Relaxed structures: Cmcm Gd3NbO7(010) on Pna21 CdP2(100)

1 cell of Gd3NbO7(010) on 2 of CdP2(100), with [100] along [01-1]; the film is strained by +2.3% and −2.2% in the plane and +0.1% along its normal. The learned potential PET-MAD placed the film on the substrate, for up to three pairs of terminations. DFT then relaxed up to 6 Å on each side of the interface, with the rest of the substrate held and the rest of the film rigid, and the same atoms of each slab alone.

The interface (16 Cd, 24 Gd, 8 Nb, 56 O and 32 P atoms), relaxed in r2SCAN+rVV10:
136
Lattice="5.1701 5.4024 0 -5.1701 5.4024 0 0 0 56" pbc="T T F"
P -0.648 2.498 7.171
P -0.648 7.901 7.171
Cd -2.375 6.047 7.456
Cd 2.795 6.047 7.456
P -1.759 3.843 8.463
P 3.411 3.843 8.463
P 0.71 1.497 8.615
P 0.71 6.899 8.615
P 1.788 3.017 9.721
P 1.788 8.42 9.721
Cd 0.014 4.845 10.062
Cd 0.014 10.248 10.062
Cd -2.582 7.562 11.955
Cd 2.588 7.562 11.955
P -0.795 5.72 12.29
P 4.375 5.72 12.29
P -1.813 4.176 13.413
P 3.357 4.176 13.413
P 0.772 1.226 13.538
P 0.772 6.628 13.538
P -3.38 5.085 14.662
P 1.79 5.085 14.662
Cd 0.003 3.242 14.996
Cd 0.003 8.645 14.996
Cd -2.582 5.944 16.914
Cd 2.588 5.944 16.914
P -0.795 2.384 17.25
P -0.795 7.786 17.25
P -1.813 3.927 18.373
P 3.357 3.927 18.373
P 0.772 1.475 18.497
P 0.772 6.878 18.497
P 1.79 3.019 19.621
P 1.79 8.421 19.621
Cd 0.003 4.861 19.956
Cd 0.003 10.264 19.956
Cd -2.61 7.497 21.877
Cd 2.621 7.616 21.857
P -0.868 5.612 22.236
P 4.417 5.817 22.167
P 3.242 4.291 23.131
P 0.823 6.55 23.321
P -1.905 4.159 23.486
P 0.781 1.201 23.566
Cd -0.067 8.59 24.387
Cd 0.265 3.449 24.63
P 1.991 5.294 24.67
P -3.419 5.134 24.831
O -1.177 8.079 26.154
Gd -2.486 6.869 27.347
Gd -0.077 9.285 27.549
O 1.349 3.072 28.365
O -3.891 5.451 28.379
O 3.558 5.198 28.508
O -1.013 5.551 28.456
O 1.258 7.819 28.642
O -1.333 8.056 29.061
Nb 2.437 3.986 29.603
Nb 0.038 6.738 29.685
Gd -2.485 4.298 29.77
Gd -0.132 1.044 29.867
O 1.248 5.345 30.398
O -1.355 2.665 30.923
O 1.764 2.804 31.045
O -1.231 5.741 31.045
O 3.719 4.964 31.071
O -3.906 5.307 31.171
O 0.56 7.778 31.217
Gd 0.062 4.092 32.166
Gd 2.417 6.614 32.171
Gd -2.684 6.623 32.562
Gd -0.006 9.495 32.59
O 1.237 5.355 33.573
O -1.348 8.058 33.646
O 0.766 2.529 33.701
O -1.453 4.914 33.72
O 3.927 5.799 33.721
O 1.71 8.181 33.705
O -3.933 5.355 34.308
Nb -0.053 1.306 35.014
Nb -2.639 4.006 35.015
Gd 2.533 4.008 35.015
Gd -0.055 6.706 35.013
O -1.348 2.653 35.72
O 1.134 2.211 36.308
O -1.817 5.231 36.326
O 4.295 5.482 36.325
O 1.344 8.506 36.31
O 1.237 5.357 36.382
O -1.346 8.057 36.455
Gd -0.147 3.906 37.461
Gd 2.622 6.805 37.46
Gd -2.547 6.804 37.845
Gd -0.147 9.311 37.844
O -1.348 2.654 38.849
O -3.933 5.357 38.922
O 1.342 3.097 38.997
O 3.351 5.231 38.977
O -0.875 5.479 38.981
O 1.132 7.615 38.996
O -1.349 8.056 39.584
Gd -0.052 1.307 40.291
Gd -2.64 4.004 40.289
Nb 2.532 4.007 40.29
Nb -0.054 6.707 40.291
O 1.237 5.354 40.996
O 1.71 2.78 41.601
O 3.719 4.912 41.584
O -1.241 5.804 41.586
O 0.768 7.932 41.602
O -1.348 2.655 41.658
O -3.931 5.355 41.73
Gd -0.02 4.099 42.731
Gd 2.493 6.615 42.731
Gd -2.749 6.621 43.096
Gd 0.054 9.496 43.096
O 0.594 2.409 44.076
O 1.236 5.356 44.134
O 1.877 8.303 44.077
O -1.445 5.013 44.197
O 3.916 5.701 44.198
O -1.35 8.058 44.403
O -3.937 5.358 44.812
Gd 2.663 4.306 45.481
Gd -0.186 6.409 45.479
Nb 0.052 1.325 45.583
Nb -2.752 3.991 45.58
O -1.349 2.657 46.138
O 1.21 2.355 46.694
O 1.263 8.36 46.691
O -1.648 5.166 46.761
O 4.119 5.55 46.763
O 1.235 5.358 47.01
Gd -0.188 3.784 47.741
Gd 2.659 6.93 47.741
O -1.345 2.652 49.026

The strained slab of Cmcm Gd3NbO7(010) alone (24 Gd, 8 Nb and 56 O atoms), relaxed in r2SCAN+rVV10:
88
Lattice="5.1701 5.4024 0 -5.1701 5.4024 0 0 0 35.84" pbc="T T F"
O -1.413 8.018 6.407
Gd -2.595 6.906 7.728
Gd -0.231 9.131 7.728
O -3.999 5.318 8.511
O 1.191 2.939 8.847
O 3.456 5.122 8.752
O -1.113 5.513 8.752
O 1.152 7.698 8.851
O -1.414 8.019 9.35
Gd -0.238 0.987 10.027
Nb 2.38 3.957 9.952
Gd -2.59 4.245 10.026
Nb -0.039 6.678 9.953
O 1.171 5.317 10.699
O -1.415 2.616 11.152
O 3.654 4.949 11.325
O -1.313 5.685 11.325
O 1.821 2.857 11.45
O -3.999 5.316 11.384
O 0.519 7.776 11.453
Gd -0.012 4.05 12.44
Gd 2.354 6.584 12.441
Gd -2.752 6.575 12.839
Gd -0.076 9.462 12.84
O 1.17 5.316 13.841
O -1.415 8.019 13.914
O 0.698 2.49 13.969
O -1.52 4.875 13.988
O 3.86 5.76 13.989
O 1.643 8.141 13.973
O -4.001 5.316 14.576
Nb -0.121 1.267 15.282
Nb -2.707 3.967 15.283
Gd 2.466 3.969 15.284
Gd -0.122 6.667 15.282
O -1.416 2.614 15.989
O 1.066 2.172 16.577
O -1.884 5.192 16.594
O 4.228 5.442 16.594
O 1.277 8.467 16.579
O 1.17 5.317 16.651
O -1.414 8.018 16.723
Gd -0.214 3.867 17.729
Gd 2.554 6.766 17.728
Gd -2.614 6.765 18.114
Gd -0.214 9.271 18.112
O -1.415 2.615 19.117
O 3.283 5.191 19.245
O -4 5.318 19.19
O -0.943 5.44 19.249
O 1.275 3.058 19.265
O 1.065 7.576 19.264
O -1.416 8.017 19.852
Gd -0.119 1.268 20.56
Gd -2.707 3.965 20.558
Nb 2.464 3.968 20.558
Nb -0.122 6.668 20.559
O 1.169 5.315 21.265
O -1.415 2.616 21.927
O 1.643 2.741 21.87
O 3.651 4.873 21.853
O -1.308 5.765 21.855
O 0.701 7.893 21.87
O -3.998 5.316 21.999
Gd -0.088 4.059 23
Gd 2.426 6.576 22.999
Gd -2.817 6.582 23.364
Gd -0.014 9.457 23.364
O 0.527 2.37 24.344
O 1.809 8.264 24.345
O 1.169 5.317 24.403
O -1.512 4.974 24.465
O 3.848 5.662 24.466
O -1.417 8.019 24.671
O -4.004 5.319 25.08
Gd 2.595 4.266 25.749
Gd -0.253 6.37 25.748
Nb -2.819 3.952 25.848
Nb -0.015 1.286 25.851
O -1.416 2.618 26.406
O 1.142 2.316 26.962
O -1.715 5.127 27.029
O 4.052 5.511 27.031
O 1.196 8.321 26.959
O 1.167 5.319 27.278
Gd -0.256 3.745 28.009
Gd 2.591 6.891 28.009
O -1.413 2.613 29.294
